Relaxed structures from a DFT study of Ir on C's site in SiC (P63mc)

They can include metastable forms and reference structures, such as a clean host or a free molecule. Learned potentials proposed many of the starting structures, and made any amorphous part.

A periodic cell (C47IrSi48, charge -1), relaxed in DD-RSH-CAM:
96
Lattice="0 0 10.0772 9.2335 5.3309 0 0 10.6619 0" pbc="T T T"
Si 0.01 5.34 0.003
Si 3.088 5.335 0.004
Si 4.629 8.002 0.002
Si 6.163 10.669 0.004
C 4.561 2.633 1.843
C 6.112 5.409 1.829
C 7.739 13.247 1.83
C 1.54 2.692 1.885
C 0.015 5.336 1.889
C 3.083 5.324 1.885
C 1.592 7.957 1.882
C 4.629 8.007 1.888
C 7.685 8.062 1.881
C 3.098 10.649 1.886
C 6.148 10.67 1.885
Ir 8.794 5.08 2.063
Si 3.057 1.765 2.501
Si 4.626 4.399 2.521
Si 1.549 4.457 2.511
Si 0.032 7.112 2.506
Si 3.113 7.084 2.511
Si 6.176 7.133 2.506
Si 9.231 7.202 2.542
Si 1.616 9.726 2.543
Si 4.633 9.775 2.511
Si 7.691 9.817 2.51
Si 6.122 12.467 2.521
Si 6.945 4.009 2.818
C 0.021 1.827 4.441
C 3.087 1.782 4.406
C 1.55 4.457 4.409
C 4.608 4.458 4.423
C 0.02 7.121 4.409
C 3.101 7.108 4.407
C 6.177 7.119 4.409
C 1.592 9.767 4.442
C 4.634 9.776 4.409
C 7.706 9.793 4.407
C 6.165 12.423 4.423
C 7.697 4.444 4.481
Si 0.035 0.02 4.996
Si 1.561 2.687 5.042
Si 4.631 2.674 5.031
Si 0.014 5.342 5.029
Si 3.08 5.344 5.042
Si 1.569 7.997 5.034
Si 4.633 8.003 5.029
Si 7.71 8.022 5.034
Si 3.107 10.67 5.042
Si 6.168 10.658 5.042
Si 6.143 5.354 5.069
Si 7.709 13.305 5.069
C 0.015 0.009 6.901
C 1.558 2.68 6.925
C 4.629 2.673 6.924
C 0.012 5.338 6.92
C 3.083 5.341 6.928
C 6.155 5.344 6.938
C 1.561 7.995 6.915
C 4.629 8.004 6.919
C 7.704 8.017 6.915
C 3.099 10.671 6.925
C 6.167 10.662 6.928
C 7.706 13.32 6.938
Si 1.56 0.901 7.541
Si 7.706 6.239 7.526
Si 0.023 8.885 7.527
Si 0.014 3.563 7.554
Si 3.092 3.566 7.558
Si 6.167 3.56 7.561
Si 1.549 6.225 7.561
Si 4.616 6.233 7.563
Si 3.093 8.893 7.554
Si 6.165 8.892 7.561
Si 7.706 11.543 7.564
Si 4.634 11.556 7.558
C 1.565 0.904 9.429
C 0.013 3.564 9.447
C 3.086 3.566 9.442
C 1.549 6.222 9.45
C 4.619 6.23 9.445
C 7.695 6.251 9.397
C 0.027 8.871 9.397
C 3.092 8.891 9.447
C 6.163 8.894 9.449
C 7.704 11.547 9.445
C 4.63 11.552 9.443
C 6.167 3.56 9.453
Si 0.01 0.007 9.977
Si 1.549 2.674 10.075
Si 4.61 2.662 10.066
Si 6.173 5.351 10.053
Si 1.554 7.997 10.072
Si 7.703 8.01 10.071
Si 3.089 10.667 10.075
Si 7.721 13.332 10.054

A periodic cell (C47IrSi48, net moment 1 μB), relaxed in DD-RSH-CAM:
96
Lattice="0 0 10.0772 9.2335 5.3309 0 0 10.6619 0" pbc="T T T"
Si 1.55 2.677 0.001
Si 4.617 2.666 0.001
Si 0.008 5.338 0.009
Si 3.081 5.338 0.003
Si 1.553 7.998 0.001
Si 4.627 8 0.008
Si 7.703 8.008 0
Si 3.093 10.665 0.001
Si 6.162 10.661 0.003
C 1.561 2.704 1.891
C 4.603 2.657 1.881
C 0.006 5.339 1.897
C 3.062 5.34 1.887
C 6.084 5.375 1.858
C 1.575 7.962 1.891
C 4.628 7.997 1.897
C 7.683 8.044 1.89
C 6.153 10.643 1.886
C 3.12 10.662 1.891
C 7.697 13.241 1.859
Ir 8.889 5.131 2.029
Si 3.073 1.774 2.524
Si 4.569 4.434 2.522
Si 1.542 4.467 2.523
Si 0.02 7.111 2.529
Si 3.102 7.093 2.523
Si 6.168 7.124 2.529
Si 4.639 9.764 2.523
Si 7.694 9.802 2.523
Si 6.123 12.401 2.523
Si 0.016 1.912 2.564
Si 1.663 9.719 2.565
Si 7.08 4.087 2.77
C 3.088 1.782 4.421
C 1.55 4.458 4.418
C 4.616 4.452 4.42
C 0.014 7.121 4.425
C 3.097 7.109 4.417
C 6.174 7.113 4.424
C 4.636 9.774 4.417
C 7.705 9.789 4.417
C 6.164 12.433 4.421
C 0.019 1.826 4.452
C 7.682 4.435 4.492
C 1.591 9.765 4.453
Si 0.032 0.018 5.013
Si 4.629 2.672 5.043
Si 0.012 5.34 5.043
Si 3.083 5.342 5.048
Si 4.631 8.002 5.043
Si 6.168 10.66 5.048
Si 1.562 2.689 5.054
Si 6.139 5.351 5.082
Si 1.565 7.995 5.051
Si 7.706 8.02 5.05
Si 3.11 10.669 5.054
Si 7.705 13.302 5.082
C 0.012 0.007 6.916
C 1.557 2.681 6.932
C 4.63 2.672 6.931
C 0.011 5.335 6.93
C 3.086 5.338 6.934
C 6.152 5.341 6.947
C 1.558 7.994 6.928
C 4.627 8.003 6.93
C 7.702 8.014 6.928
C 3.101 10.669 6.932
C 6.167 10.664 6.934
C 7.702 13.319 6.948
Si 1.566 0.903 7.54
Si 7.698 6.238 7.537
Si 0.018 8.878 7.537
Si 0.013 3.561 7.563
Si 3.093 3.564 7.566
Si 6.165 3.559 7.568
Si 1.548 6.222 7.567
Si 4.616 6.233 7.571
Si 3.091 8.892 7.563
Si 6.163 8.891 7.567
Si 7.706 11.542 7.571
Si 4.634 11.558 7.566
C 1.575 0.909 9.426
C 7.688 6.243 9.415
C 0.018 8.866 9.415
C 0.011 3.562 9.457
C 3.09 3.565 9.455
C 6.165 3.559 9.462
C 1.546 6.223 9.456
C 4.618 6.227 9.456
C 3.091 8.89 9.458
C 6.162 8.889 9.456
C 7.702 11.547 9.456
C 4.632 11.555 9.455
Si 0.021 0.012 9.937
Si 6.162 5.341 10.061
Si 7.707 13.327 10.062
